Relaxed point defects in Al2Te3 (Cc)

Each is one defect in a periodic cell, named by the atoms that it adds and removes. Nearby atoms may have rearranged, and its site needn't be the most stable one. Unless it was free, the lattice is the bulk crystal's, which may come from another functional.

One Te vacancy (Al20Te29, charge +2), relaxed in r2SCAN+rVV10:
49
Lattice="-9.6143 0 6.8073 -8.5457 6.3655 -6.9093 -8.5457 -6.3655 -6.9093" pbc="T T T"
Al -14.463 1.079 -10.422
Te -12.178 -3.059 -9.602
Te -15.986 -0.954 -9.603
Te -12.152 1.082 -9.359
Te -19.759 1.12 -9.225
Al -9.205 -1.005 -7.053
Al -12.305 -3.218 -6.96
Al -23.032 -1.201 -6.986
Al -15.872 3.225 -6.96
Al -15.627 -1.04 -6.934
Al -8.595 3.285 -6.87
Te -24.165 1.113 -6.322
Te -17.131 1.012 -6.172
Te -13.332 3.065 -6.168
Te -9.732 -3.339 -6.057
Te -16.961 -3.221 -6.141
Te -20.683 -0.988 -5.989
Te -10.005 1.18 -6.01
Te -13.271 -1.09 -5.943
Te -9.698 5.399 -5.944
Al -13.435 -5.366 -3.668
Al -17.065 -3.231 -3.466
Al -16.866 1.164 -3.513
Al -13.449 3.138 -3.503
Al -9.916 -3.141 -3.353
Al -9.625 1.133 -3.358
Al -20.693 3.217 -3.421
Al -6.203 3.186 -3.435
Te -14.467 -3.107 -2.79
Te -18.348 -0.976 -2.783
Te -7.325 -3.115 -2.745
Te -3.86 -0.973 -2.698
Te -18.142 3.341 -2.696
Te -10.904 3.36 -2.694
Te -14.805 5.281 -2.738
Te -11.137 -0.93 -2.621
Te -14.517 1.003 -2.556
Te -7.243 1.039 -2.513
Al -13.387 -4.342 -0.653
Al -3.495 -1.114 -0.062
Al -10.629 -0.889 -0.012
Al -10.958 3.287 -0.03
Te -5.021 0.943 0.639
Te -12.229 1.077 0.747
Te -15.707 2.957 0.721
Te -11.751 -3.085 0.899
Te -8.273 -0.979 0.932
Al -11.945 1.101 3.392
Te -9.618 1.07 4.44

One Te vacancy (Al20Te29, charge -2), loosely relaxed in r2SCAN+rVV10:
49
Lattice="-9.6143 0 6.8073 -8.5457 6.3655 -6.9093 -8.5457 -6.3655 -6.9093" pbc="T T T"
Al -14.562 1.125 -10.318
Te -12.067 -3.042 -9.549
Te -15.984 -0.931 -9.473
Te -19.408 1.129 -9.46
Te -12.176 1.086 -9.391
Al -12.215 -3.207 -6.935
Al -15.675 -1.084 -6.888
Al -15.883 3.211 -6.919
Te -17.083 -3.241 -6.181
Te -21.188 -1.35 -6.201
Te -9.504 1.265 -6.238
Te -9.665 -3.189 -6.134
Te -24.502 0.793 -6.096
Te -17.142 0.997 -6.109
Te -13.33 3.029 -6.145
Te -13.318 -1.119 -5.91
Te -9.643 5.272 -5.943
Al -6.029 3.437 -3.746
Al -9.429 1.205 -3.567
Al -20.694 3.161 -3.586
Al -13.239 -5.364 -3.53
Al -17.057 -3.193 -3.522
Al -9.787 -3.121 -3.489
Al -16.84 1.13 -3.476
Al -13.468 3.294 -3.482
Te -18.15 3.328 -2.885
Te -18.312 -0.972 -2.757
Te -10.983 -0.872 -2.768
Te -14.711 5.414 -2.754
Te -14.501 -3.131 -2.737
Te -7.251 -2.996 -2.659
Te -10.876 3.29 -2.721
Te -3.778 -1.009 -2.64
Te -7.062 1.28 -2.648
Te -14.538 1.201 -2.388
Al -17.626 3.514 -0.247
Al -14.641 -3.44 -0.095
Al -10.782 -1.13 -0.1
Al -17.966 -1.011 -0.109
Al -11.126 3.149 -0.079
Al -3.44 -1.15 0.004
Al -15.268 4.394 0.63
Te -12.054 -3.378 0.662
Te -4.919 0.959 0.729
Te -15.602 -1.237 0.845
Te -12.254 0.909 0.776
Te -8.425 -1.006 0.852
Al -11.927 1.097 3.425
Te -9.558 1.059 4.369

One Te vacancy (Al20Te29, charge +1, atomic moments summing to 0.4 μB), relaxed in r2SCAN+rVV10:
49
Lattice="-9.6143 0 6.8073 -8.5457 6.3655 -6.9093 -8.5457 -6.3655 -6.9093" pbc="T T T"
Al -14.478 1.061 -10.406
Te -15.946 -0.983 -9.571
Te -12.142 -3.121 -9.548
Te -19.618 1.104 -9.356
Te -12.109 1.081 -9.362
Al -10.634 -0.81 -7.49
Al -23.145 -1.191 -6.968
Al -15.877 3.281 -6.991
Al -12.198 -3.416 -6.895
Al -15.588 -0.999 -6.919
Al -8.627 3.295 -6.822
Te -24.21 1.136 -6.257
Te -9.693 -3.106 -6.152
Te -17.081 1.052 -6.176
Te -13.356 3.056 -6.169
Te -16.912 -3.169 -6.104
Te -13.16 -1.194 -5.954
Te -20.775 -0.89 -6.003
Te -9.656 5.487 -5.974
Te -9.991 1.263 -5.948
Al -13.387 -5.366 -3.622
Al -9.869 -3.139 -3.497
Al -16.869 1.092 -3.485
Al -13.425 3.116 -3.489
Al -17.009 -3.132 -3.392
Al -9.609 1.132 -3.363
Al -20.586 3.218 -3.437
Al -6.168 3.151 -3.418
Te -7.277 -3.088 -2.773
Te -14.414 -3.173 -2.653
Te -18.329 -0.953 -2.748
Te -3.793 -0.998 -2.69
Te -18.077 3.321 -2.66
Te -10.883 3.374 -2.664
Te -14.774 5.269 -2.732
Te -11.097 -0.949 -2.638
Te -14.485 0.973 -2.577
Te -7.231 1.035 -2.477
Al -13.215 -4.709 -0.573
Al -3.467 -1.139 -0.029
Al -10.662 -0.892 -0.032
Al -10.91 3.381 -0.009
Te -5.062 0.866 0.679
Te -15.719 2.932 0.738
Te -12.187 1.146 0.75
Te -11.751 -3.104 0.881
Te -8.32 -0.96 0.935
Al -11.864 1.072 3.39
Te -9.532 1.081 4.392

One Te vacancy (Al20Te29, charge -1, atomic moments summing to 0.4 μB), loosely relaxed in r2SCAN+rVV10:
49
Lattice="-9.6143 0 6.8073 -8.5457 6.3655 -6.9093 -8.5457 -6.3655 -6.9093" pbc="T T T"
Al -14.541 1.153 -10.352
Te -15.964 -0.93 -9.579
Te -12.076 -3.057 -9.548
Te -19.405 1.1 -9.426
Te -12.179 1.088 -9.377
Al -15.671 -1.102 -6.954
Al -12.26 -3.234 -6.917
Al -15.878 3.197 -6.925
Te -17.076 -3.251 -6.203
Te -9.539 1.254 -6.23
Te -9.701 -3.209 -6.132
Te -21.16 -1.349 -6.073
Te -24.499 0.881 -6.148
Te -17.127 0.978 -6.125
Te -13.329 3.01 -6.112
Te -13.337 -1.12 -5.931
Te -9.614 5.283 -5.925
Al -5.999 3.451 -3.834
Al -9.462 1.204 -3.556
Al -20.688 3.171 -3.55
Al -17.051 -3.19 -3.533
Al -9.803 -3.138 -3.48
Al -16.839 1.111 -3.478
Al -13.251 -5.366 -3.442
Al -13.474 3.224 -3.45
Te -18.316 -0.983 -2.755
Te -10.99 -0.878 -2.752
Te -7.034 1.301 -2.766
Te -18.135 3.318 -2.841
Te -14.491 -3.112 -2.742
Te -7.26 -2.998 -2.667
Te -10.893 3.308 -2.7
Te -14.757 5.35 -2.668
Te -3.78 -1.006 -2.603
Te -14.565 1.18 -2.314
Al -17.673 3.468 -0.179
Al -14.612 -3.358 -0.094
Al -10.774 -1.13 -0.082
Al -17.983 -1.033 -0.102
Al -11.12 3.139 -0.054
Al -3.431 -1.169 0.038
Al -15.166 4.616 0.199
Te -12.04 -3.369 0.695
Te -8.409 -1.016 0.849
Te -12.26 0.903 0.781
Te -4.931 0.913 0.8
Te -15.62 -1.194 0.866
Al -11.924 1.082 3.427
Te -9.554 1.064 4.363

One Al vacancy (Al19Te30, charge -3), relaxed in r2SCAN+rVV10:
49
Lattice="-9.6143 0 6.8073 -8.5457 6.3655 -6.9093 -8.5457 -6.3655 -6.9093" pbc="T T T"
Al -14.513 1.127 -10.413
Te -15.966 -0.969 -9.595
Te -12.182 -3.111 -9.528
Te -19.444 1.078 -9.411
Te -12.169 1.082 -9.417
Al -15.876 3.183 -6.995
Al -22.941 -1.116 -6.943
Al -15.663 -1.088 -6.94
Al -12.146 -3.237 -6.829
Al -8.73 3.15 -6.823
Te -16.958 -3.277 -6.168
Te -9.665 -3.122 -6.165
Te -24.36 1.008 -6.246
Te -17.108 0.994 -6.155
Te -13.322 3.082 -6.175
Te -9.808 0.95 -6.123
Te -13.306 -1.086 -6.004
Te -9.646 5.403 -5.999
Te -20.594 -1.12 -5.94
Al -9.86 -3.208 -3.613
Al -9.615 1.115 -3.578
Al -20.687 3.197 -3.563
Al -13.248 -5.291 -3.485
Al -17.112 -3.057 -3.493
Al -16.929 1 -3.473
Al -13.446 3.159 -3.513
Al -6.165 3.178 -3.458
Te -14.528 -3.121 -2.724
Te -7.296 -3.065 -2.741
Te -11.05 -0.985 -2.69
Te -3.856 -1 -2.663
Te -18.164 3.269 -2.71
Te -10.911 3.291 -2.695
Te -14.704 5.348 -2.696
Te -18.281 -0.978 -2.591
Te -14.534 1.07 -2.548
Te -7.295 1.118 -2.467
Al -10.761 -1.109 -0.058
Al -14.535 -3.077 -0.018
Al -3.467 -1.068 -0.012
Al -10.97 3.15 -0.037
Te -11.941 -3.358 0.705
Te -12.284 0.956 0.699
Te -15.726 3.073 0.698
Te -4.997 0.966 0.782
Te -15.644 -1.121 0.907
Te -8.396 -1.075 0.917
Al -11.984 1.076 3.357
Te -9.597 1.082 4.237

One Al vacancy (Al19Te30, charge -2, atomic moments summing to 0.5 μB), relaxed in r2SCAN+rVV10:
49
Lattice="-9.6143 0 6.8073 -8.5457 6.3655 -6.9093 -8.5457 -6.3655 -6.9093" pbc="T T T"
Al -14.486 1.106 -10.379
Te -15.97 -0.972 -9.604
Te -12.15 -3.098 -9.514
Te -19.42 1.065 -9.362
Te -12.129 1.05 -9.396
Al -15.894 3.189 -6.979
Al -22.937 -1.089 -6.922
Al -15.69 -1.08 -6.946
Al -12.206 -3.249 -6.823
Al -8.742 3.163 -6.813
Te -17.002 -3.259 -6.168
Te -24.398 1.013 -6.219
Te -13.337 3.071 -6.196
Te -9.736 -3.186 -6.14
Te -17.143 0.995 -6.125
Te -9.847 0.977 -6.097
Te -13.337 -1.081 -6.001
Te -9.705 5.413 -6.037
Te -20.59 -1.093 -5.909
Al -9.859 -3.226 -3.586
Al -9.585 1.117 -3.552
Al -13.192 -5.344 -3.497
Al -17.062 -3.112 -3.503
Al -16.848 1.026 -3.454
Al -20.671 3.173 -3.537
Al -13.389 3.191 -3.53
Al -6.14 3.18 -3.438
Te -14.471 -3.154 -2.791
Te -7.281 -3.082 -2.736
Te -11.034 -0.981 -2.698
Te -3.82 -0.997 -2.706
Te -18.146 3.255 -2.704
Te -10.86 3.317 -2.7
Te -14.677 5.344 -2.678
Te -14.445 1.095 -2.573
Te -7.251 1.095 -2.472
Te -18.012 -1.01 -2.311
Al -14.605 -3.125 -0.129
Al -10.778 -1.079 -0.07
Al -11.004 3.187 -0.052
Al -3.527 -1.074 -0.04
Te -15.94 -1.101 0.507
Te -12.061 -3.273 0.712
Te -12.287 0.983 0.717
Te -15.735 3.11 0.716
Te -5.045 0.943 0.782
Te -8.43 -1.085 0.936
Al -11.943 1.097 3.367
Te -9.561 1.063 4.259

One interstitial Te atom (Al20Te31, charge -2), loosely relaxed in r2SCAN+rVV10:
51
Lattice="-9.6143 0 6.8073 -8.5457 6.3655 -6.9093 -8.5457 -6.3655 -6.9093" pbc="T T T"
Al -14.44 1.628 -10.657
Te -12.18 -3.058 -9.602
Te -15.797 -0.756 -9.582
Te -19.535 1.099 -9.494
Te -12.191 1.188 -9.501
Al -12.179 -3.152 -6.941
Al -15.615 -0.962 -6.948
Al -8.636 3.185 -6.852
Al -15.979 3.227 -6.514
Te -24.321 0.716 -6.391
Te -13.294 3.241 -6.295
Te -16.891 -3.212 -6.186
Te -20.569 -1.108 -6.18
Te -9.646 -3.25 -6.073
Te -10.091 1.083 -6.121
Te -13.257 -1.068 -5.946
Te -9.639 5.364 -5.926
Te -17.03 0.946 -5.776
Al -13.097 3.447 -3.693
Al -13.335 -5.17 -3.563
Al -20.534 3.207 -3.59
Al -17.164 -3.04 -3.507
Al -9.557 1.113 -3.527
Al -9.854 -3.122 -3.391
Al -6.208 3.311 -3.411
Te -18.749 -1.004 -2.988
Al -16.677 0.859 -2.988
Te -14.046 1.306 -2.858
Te -14.66 5.375 -2.853
Te -10.595 3.431 -2.763
Te -14.569 -2.964 -2.718
Te -11.069 -0.909 -2.66
Te -3.634 -0.932 -2.698
Te -18.011 3.212 -2.66
Te -7.173 1.05 -2.633
Te -7.53 -3.172 -2.185
Te -15.961 -0.198 -0.637
Al -18.339 -0.997 -0.34
Al -14.363 5.071 -0.22
Al -14.483 -3.439 -0.091
Al -3.412 -0.954 -0.07
Al -10.872 3.164 -0.139
Al -10.757 -1.046 -0.024
Te -11.871 -3.338 0.65
Te -12.263 1.036 0.683
Te -4.976 1.053 0.677
Te -15.7 3.027 0.762
Te -8.504 -0.939 1.152
Te -15.647 -2.302 1.849
Al -11.873 1.17 3.327
Te -9.561 1.162 4.388

One interstitial Te atom (Al20Te31, charge -1, atomic moments summing to 0.5 μB), loosely relaxed in r2SCAN+rVV10:
51
Lattice="-9.6143 0 6.8073 -8.5457 6.3655 -6.9093 -8.5457 -6.3655 -6.9093" pbc="T T T"
Al -14.454 1.092 -10.357
Te -12.174 -3.116 -9.633
Te -15.924 -0.973 -9.561
Te -19.491 1.089 -9.406
Te -12.107 1.12 -9.377
Al -12.226 -3.216 -6.973
Al -22.925 -0.978 -6.957
Al -15.662 -1.064 -6.901
Al -8.604 3.203 -6.902
Al -15.863 3.109 -6.71
Te -16.933 -3.285 -6.153
Te -24.348 1.091 -6.19
Te -13.221 3.218 -6.197
Te -9.711 -3.282 -6.145
Te -9.868 1.013 -6.105
Te -13.256 -1.082 -6.044
Te -20.55 -1.005 -6.045
Te -17.155 0.937 -6.005
Te -9.619 5.361 -5.965
Te -6.425 -1.514 -5.058
Al -13.19 3.48 -3.566
Al -13.292 -5.207 -3.484
Al -17.153 -3.161 -3.489
Al -9.808 -3.216 -3.491
Al -9.572 1.107 -3.48
Al -20.593 3.201 -3.543
Al -6.172 3.178 -3.441
Al -16.787 0.817 -3.267
Te -14.09 1.15 -3.304
Te -18.648 -1.137 -2.787
Te -14.589 -3.014 -2.71
Te -11.012 -0.99 -2.684
Te -3.716 -0.967 -2.679
Te -18.033 3.179 -2.735
Te -10.679 3.407 -2.707
Te -14.723 5.424 -2.704
Te -7.331 -3.253 -2.453
Te -7.24 1.086 -2.438
Te -15.59 -0.003 -0.877
Al -17.958 -1.055 -0.133
Al -3.418 -0.968 -0.051
Al -10.913 3.247 -0.073
Al -14.712 -2.897 -0.015
Al -10.713 -1.053 -0.043
Te -12.123 -3.171 0.7
Te -12.202 1.046 0.654
Te -15.662 3.201 0.713
Te -4.984 1.014 0.758
Te -8.379 -1.058 0.976
Al -11.899 1.097 3.304
Te -9.57 1.009 4.316

One interstitial Al atom (Al21Te30, charge +3), relaxed in r2SCAN+rVV10:
51
Lattice="-9.6143 0 6.8073 -8.5457 6.3655 -6.9093 -8.5457 -6.3655 -6.9093" pbc="T T T"
Al -14.477 1.06 -10.34
Te -15.991 -1.016 -9.603
Te -12.143 -3.051 -9.548
Te -19.409 1.031 -9.421
Te -12.121 1.052 -9.372
Al -22.862 -0.957 -7.022
Al -8.766 3.164 -6.958
Al -12.24 -3.193 -6.883
Al -15.661 -1.096 -6.949
Al -15.877 3.199 -6.944
Te -16.958 -3.3 -6.196
Te -24.439 1.027 -6.197
Te -17.15 0.986 -6.182
Te -13.33 3.053 -6.153
Te -9.665 -3.324 -6.133
Te -9.971 0.988 -6.093
Te -13.305 -1.053 -5.982
Te -20.589 -1.041 -5.917
Te -9.681 5.308 -5.937
Al -16.995 1.076 -3.551
Al -13.2 -5.271 -3.509
Al -17.074 -3.214 -3.537
Al -9.787 -3.23 -3.474
Al -20.702 3.171 -3.541
Al -13.357 3.302 -3.524
Al -9.584 1.068 -3.446
Al -6.153 3.134 -3.303
Te -14.515 -3.054 -2.774
Te -14.456 0.989 -2.778
Te -18.126 3.323 -2.777
Te -7.238 -3.106 -2.701
Te -18.366 -1.022 -2.739
Te -11.074 -1.019 -2.72
Te -10.839 3.315 -2.731
Te -14.731 5.391 -2.719
Te -3.836 -1.023 -2.628
Te -7.216 0.973 -2.51
Al -14.582 0.997 -0.166
Al -14.542 -3.228 -0.149
Al -10.705 -1.2 -0.116
Al -18.164 -1.065 -0.108
Al -10.919 3.322 -0.097
Al -3.506 -1.085 0.027
Te -12.049 -3.316 0.706
Te -15.77 3.209 0.74
Te -12.083 1.01 0.792
Te -4.999 0.988 0.77
Te -8.402 -1.058 0.941
Te -15.729 -1.085 0.96
Al -11.983 1.071 3.554
Te -9.568 1.016 4.323

One interstitial Al atom (Al21Te30, charge +2, atomic moments summing to 0.3 μB), relaxed in r2SCAN+rVV10:
51
Lattice="-9.6143 0 6.8073 -8.5457 6.3655 -6.9093 -8.5457 -6.3655 -6.9093" pbc="T T T"
Al -14.47 1.072 -10.338
Te -12.133 -3.044 -9.565
Te -15.994 -0.982 -9.571
Te -19.424 1.037 -9.396
Te -12.107 1.053 -9.38
Al -22.851 -0.948 -6.986
Al -12.241 -3.195 -6.903
Al -15.682 -1.084 -6.927
Al -15.896 3.205 -6.924
Al -8.7 3.186 -6.919
Te -16.98 -3.302 -6.192
Te -24.449 0.993 -6.189
Te -17.159 0.999 -6.155
Te -13.325 3.091 -6.176
Te -9.682 -3.333 -6.127
Te -9.905 0.983 -6.096
Te -13.311 -1.063 -5.991
Te -20.551 -1.047 -5.929
Te -9.695 5.32 -5.938
Al -13.206 -5.269 -3.503
Al -17.078 -3.214 -3.535
Al -9.788 -3.239 -3.47
Al -16.91 1.078 -3.52
Al -9.563 1.07 -3.451
Al -20.671 3.171 -3.535
Al -13.33 3.313 -3.545
Al -6.147 3.193 -3.318
Te -14.347 0.976 -2.914
Te -14.524 -3.068 -2.742
Te -7.248 -3.112 -2.675
Te -18.299 -1.004 -2.69
Te -11.048 -1.017 -2.714
Te -3.813 -1.015 -2.65
Te -18.097 3.303 -2.744
Te -10.812 3.317 -2.734
Te -14.71 5.39 -2.701
Te -7.187 1.011 -2.524
Al -14.93 0.922 -0.297
Al -14.539 -3.293 -0.107
Al -18.08 -1.096 -0.06
Al -10.752 -1.148 -0.091
Al -10.965 3.263 -0.096
Al -3.507 -1.057 0.001
Te -12.023 -3.319 0.714
Te -12.262 1 0.705
Te -5.006 1 0.771
Te -15.74 3.309 0.776
Te -8.428 -1.039 0.942
Te -15.705 -1.264 1.067
Al -12.004 1.085 3.44
Te -9.609 1.024 4.293

Te in place of one Al atom (Al19Te31, charge +3), loosely relaxed in r2SCAN+rVV10:
50
Lattice="-9.6143 0 6.8073 -8.5457 6.3655 -6.9093 -8.5457 -6.3655 -6.9093" pbc="T T T"
Al -14.376 1.136 -10.335
Te -19.345 0.858 -9.893
Te -12.131 -3.046 -9.555
Te -15.856 -0.947 -9.547
Te -12.002 1.116 -9.397
Al -22.965 -0.927 -7.023
Al -15.854 3.034 -6.959
Te -8.661 3.091 -6.951
Al -12.26 -3.203 -6.917
Al -15.6 -1.123 -6.92
Te -17.201 0.881 -6.267
Te -16.962 -3.319 -6.189
Te -9.681 -3.316 -6.207
Te -24.485 1.038 -6.156
Te -10.168 0.824 -6.078
Te -13.322 3.096 -6.129
Te -20.665 -1.146 -5.931
Te -13.252 -1.088 -5.831
Te -9.952 5.585 -5.306
Al -20.636 3.22 -3.655
Al -13.356 -5.231 -3.603
Al -9.666 -3.183 -3.573
Al -16.795 1.11 -3.643
Al -17.04 -3.129 -3.541
Al -13.391 3.164 -3.467
Al -9.605 1.016 -3.419
Al -6.127 3.202 -3.424
Te -17.942 3.572 -3.257
Te -18.319 -0.902 -2.785
Te -14.489 -3.008 -2.74
Te -7.171 -3.026 -2.677
Te -14.66 5.39 -2.728
Te -11.02 -1.1 -2.641
Te -7.197 1.026 -2.608
Te -10.854 3.209 -2.644
Te -3.67 -0.994 -2.536
Te -14.515 1.079 -2.52
Al -14.728 -3.122 -0.099
Al -18.061 -1.085 -0.141
Al -10.916 -1.168 -0.004
Al -10.975 3.124 -0.022
Al -3.582 -0.973 0.143
Te -12.165 -3.396 0.602
Te -5.193 1.048 0.697
Te -15.512 3.115 0.689
Te -12.268 0.952 0.801
Te -15.735 -0.997 0.903
Te -8.576 -1.343 1.185
Al -11.898 1.111 3.446
Te -9.522 1.112 4.367

Te in place of one Al atom (Al19Te31, charge +1), relaxed in r2SCAN+rVV10:
50
Lattice="-9.6143 0 6.8073 -8.5457 6.3655 -6.9093 -8.5457 -6.3655 -6.9093" pbc="T T T"
Al -14.435 1.117 -10.335
Te -15.897 -0.986 -9.601
Te -19.374 0.957 -9.615
Te -12.105 -3.039 -9.537
Te -12.062 1.104 -9.395
Al -15.673 -1.156 -6.958
Al -15.87 3.092 -6.955
Al -12.268 -3.223 -6.899
Al -22.783 -0.973 -6.924
Te -8.702 3.087 -6.831
Te -16.951 -3.362 -6.199
Te -17.155 0.925 -6.221
Te -24.42 0.987 -6.16
Te -9.703 -3.348 -6.147
Te -10.327 0.715 -6.076
Te -13.338 3.084 -6.141
Te -20.415 -1.003 -6.008
Te -13.364 -1.147 -5.876
Te -9.849 5.446 -5.756
Al -16.84 1.132 -3.576
Al -20.681 3.223 -3.609
Al -13.259 -5.245 -3.534
Al -9.756 -3.214 -3.494
Al -17.055 -3.132 -3.545
Al -9.629 1.025 -3.503
Al -13.413 3.205 -3.476
Al -6.064 3.202 -3.502
Te -18.052 3.517 -3.06
Te -18.334 -0.926 -2.757
Te -14.513 -3.042 -2.722
Te -7.213 -3.045 -2.681
Te -10.863 3.24 -2.703
Te -14.644 5.409 -2.653
Te -11.034 -1.06 -2.621
Te -3.772 -0.963 -2.648
Te -14.502 1.076 -2.571
Te -7.222 1.072 -2.643
Al -14.732 -3.127 -0.081
Al -18.136 -1.088 -0.092
Al -10.947 3.182 -0.05
Al -10.825 -1.125 0.009
Al -3.606 -1.037 0.005
Te -12.167 -3.302 0.655
Te -5.12 1.008 0.736
Te -15.285 3.116 0.702
Te -12.234 0.996 0.759
Te -15.78 -1.007 0.897
Te -8.495 -1.269 1.143
Al -11.912 1.126 3.408
Te -9.547 1.111 4.357

Te in place of one Al atom (Al19Te31, charge +4, atomic moments summing to 0.6 μB), loosely relaxed in r2SCAN+rVV10:
50
Lattice="-9.6143 0 6.8073 -8.5457 6.3655 -6.9093 -8.5457 -6.3655 -6.9093" pbc="T T T"
Al -14.377 1.116 -10.335
Te -19.353 0.833 -9.916
Te -12.122 -3.042 -9.547
Te -15.834 -0.963 -9.527
Te -11.995 1.121 -9.363
Al -22.979 -0.918 -7.047
Al -12.266 -3.214 -6.911
Al -15.56 -1.104 -6.9
Al -15.849 3.058 -6.947
Te -8.662 3.072 -6.944
Te -17.169 0.895 -6.251
Te -16.947 -3.31 -6.207
Te -9.674 -3.348 -6.243
Te -10.205 0.81 -6.078
Te -24.488 1.042 -6.142
Te -13.306 3.106 -6.142
Te -20.726 -1.185 -5.893
Te -13.21 -1.084 -5.794
Te -9.947 5.619 -5.311
Al -13.368 -5.222 -3.628
Al -9.645 -3.214 -3.59
Al -17.023 -3.123 -3.558
Al -16.796 1.107 -3.628
Al -20.621 3.226 -3.646
Al -13.39 3.149 -3.472
Al -6.106 3.2 -3.457
Al -9.62 0.997 -3.433
Te -17.946 3.559 -3.217
Te -18.357 -0.904 -2.812
Te -14.67 5.395 -2.755
Te -14.49 -3.002 -2.718
Te -7.157 -3.033 -2.671
Te -7.182 1.007 -2.657
Te -11.009 -1.131 -2.647
Te -10.852 3.208 -2.649
Te -18.083 -5.22 -2.486
Te -3.686 -0.99 -2.54
Te -14.517 1.074 -2.495
Al -18.093 -1.086 -0.165
Al -14.743 -3.102 -0.069
Al -10.893 -1.185 -0.001
Al -10.971 3.133 -0.021
Al -3.583 -0.952 0.142
Te -12.183 -3.385 0.624
Te -5.219 1.05 0.676
Te -15.508 3.124 0.667
Te -12.239 0.947 0.794
Te -15.767 -0.946 0.875
Te -8.569 -1.322 1.212
Al -11.914 1.104 3.43

Al in place of one Te atom (Al21Te29, charge +1), relaxed in r2SCAN+rVV10:
50
Lattice="-9.6143 0 6.8073 -8.5457 6.3655 -6.9093 -8.5457 -6.3655 -6.9093" pbc="T T T"
Al -14.471 0.92 -10.424
Te -12.149 -3.116 -9.609
Te -15.966 -1.146 -9.589
Te -19.441 1.024 -9.436
Te -12.149 1.024 -9.397
Al -22.915 -1.078 -7.014
Al -15.858 3.288 -6.982
Al -12.337 -3.185 -6.943
Al -15.681 -1.078 -6.924
Al -8.679 3.231 -6.914
Al -8.547 -0.966 -6.686
Te -9.788 -3.3 -6.226
Te -24.402 0.995 -6.216
Te -17.129 1.056 -6.227
Te -10.117 1.114 -6.165
Te -13.328 3.135 -6.208
Te -16.98 -3.244 -6.098
Te -20.583 -1.092 -5.984
Te -13.348 -1.08 -5.917
Te -9.681 5.371 -5.934
Al -6.564 -1.294 -5.066
Al -9.907 -3.252 -3.587
Al -9.656 1.026 -3.57
Al -6.079 3.091 -3.591
Al -16.822 1.114 -3.537
Al -20.631 3.125 -3.538
Al -13.36 3.202 -3.532
Al -13.283 -5.184 -3.409
Al -17.037 -3.133 -3.404
Te -7.085 0.703 -3.02
Te -7.294 -3.176 -2.882
Te -18.107 3.313 -2.764
Te -11.078 -1.04 -2.71
Te -10.789 3.258 -2.679
Te -14.671 5.372 -2.738
Te -3.707 -1.024 -2.635
Te -18.273 -0.933 -2.596
Te -14.433 1.061 -2.638
Te -14.552 -2.996 -2.469
Al -10.766 -1.113 -0.05
Al -3.506 -1.005 0.04
Al -10.98 3.151 -0.021
Al -14.601 -2.99 0.322
Te -15.705 3.053 0.582
Te -11.99 -3.342 0.729
Te -12.285 0.94 0.719
Te -8.387 -0.973 0.846
Te -5.055 1.028 0.81
Al -11.888 1.065 3.355
Te -9.539 1.052 4.324

Al in place of one Te atom (Al21Te29, charge +3), loosely relaxed in r2SCAN+rVV10:
50
Lattice="-9.6143 0 6.8073 -8.5457 6.3655 -6.9093 -8.5457 -6.3655 -6.9093" pbc="T T T"
Al -14.439 0.911 -10.406
Te -12.135 -3.073 -9.633
Te -16.008 -1.099 -9.619
Te -12.124 0.991 -9.365
Te -19.408 1.062 -9.423
Al -12.238 -3.114 -6.963
Al -22.885 -1.056 -7.029
Al -15.685 -1.084 -6.951
Al -8.649 3.22 -6.988
Al -15.861 3.234 -6.902
Te -16.986 -3.281 -6.212
Te -9.642 -3.299 -6.177
Te -24.488 0.975 -6.205
Te -17.184 1.026 -6.23
Te -9.815 0.958 -6.154
Te -13.306 3.067 -6.203
Te -9.768 5.346 -6.092
Te -20.549 -1.033 -6.006
Te -13.336 -1.043 -5.94
Al -6.203 -1.17 -4.386
Al -16.812 1.12 -3.577
Al -20.665 3.049 -3.601
Al -6.084 3.164 -3.578
Al -17.079 -3.217 -3.541
Al -9.874 -3.201 -3.549
Al -9.685 1.046 -3.517
Al -13.38 3.222 -3.534
Al -13.237 -5.204 -3.441
Te -7.27 -3.211 -2.764
Te -3.787 -1.033 -2.799
Te -18.143 3.306 -2.837
Te -10.8 3.317 -2.766
Te -14.682 5.405 -2.753
Te -11.119 -1.019 -2.728
Te -7.156 0.857 -2.749
Te -14.582 -2.972 -2.624
Te -18.192 -0.98 -2.602
Te -14.449 1.083 -2.627
Al -10.765 -1.058 -0.084
Al -10.985 3.215 -0.102
Al -14.721 -3.13 0.049
Al -17.888 -1.102 0.032
Al -3.633 -1.036 -0.005
Te -12.297 1.001 0.638
Te -15.691 3.085 0.582
Te -12.157 -3.238 0.655
Te -4.995 1.096 0.788
Te -8.392 -0.992 0.856
Al -11.914 1.134 3.255
Te -9.602 1.024 4.305

Al in place of one Te atom (Al21Te29, charge +5), relaxed in r2SCAN+rVV10:
50
Lattice="-9.6143 0 6.8073 -8.5457 6.3655 -6.9093 -8.5457 -6.3655 -6.9093" pbc="T T T"
Al -15.08 1.037 -10.961
Te -16.041 -1.098 -9.565
Te -12.057 -3.127 -9.538
Te -19.337 0.963 -9.445
Al -12.298 -3.174 -6.913
Al -15.629 -1.049 -6.929
Al -15.803 3.144 -6.903
Al -8.599 3.178 -6.942
Al -8.174 -5.33 -6.304
Te -20.597 -0.759 -6.17
Te -13.22 2.993 -6.169
Te -16.924 -3.274 -6.06
Te -13.208 -0.937 -6.078
Te -17.106 0.992 -6.092
Te -9.885 1.056 -6.036
Te -9.751 -3.132 -5.942
Te -9.754 5.258 -5.782
Al -20.785 3.041 -3.668
Te -22.113 0.742 -3.456
Al -16.801 1.073 -3.454
Al -13.354 3.069 -3.505
Al -13.19 -5.35 -3.448
Al -17.011 -3.126 -3.394
Al -9.522 1.13 -3.38
Al -6.111 3.141 -3.334
Al -9.797 -3.112 -3.225
Te -14.412 -3.03 -2.891
Te -18.26 3.23 -2.791
Te -14.744 5.279 -2.801
Te -7.211 -3.108 -2.666
Te -18.349 -0.971 -2.656
Te -3.839 -1.105 -2.626
Te -11.078 -0.887 -2.612
Te -10.87 3.322 -2.556
Te -7.179 1.02 -2.365
Te -14.475 1.055 -2.405
Te -17.943 -5.356 -2.284
Al -14.229 -2.481 -0.37
Al -14.205 4.737 -0.334
Al -3.596 -1.08 0.013
Al -17.969 -0.961 -0.047
Al -10.589 -0.94 -0.001
Al -10.899 3.24 0.121
Te -11.906 -3.191 0.576
Te -5.014 1.015 0.817
Te -15.709 2.973 0.793
Te -8.233 -1.044 0.952
Te -12.082 1.043 0.983
Te -15.671 -1.072 1.101
Al -11.879 0.969 3.635
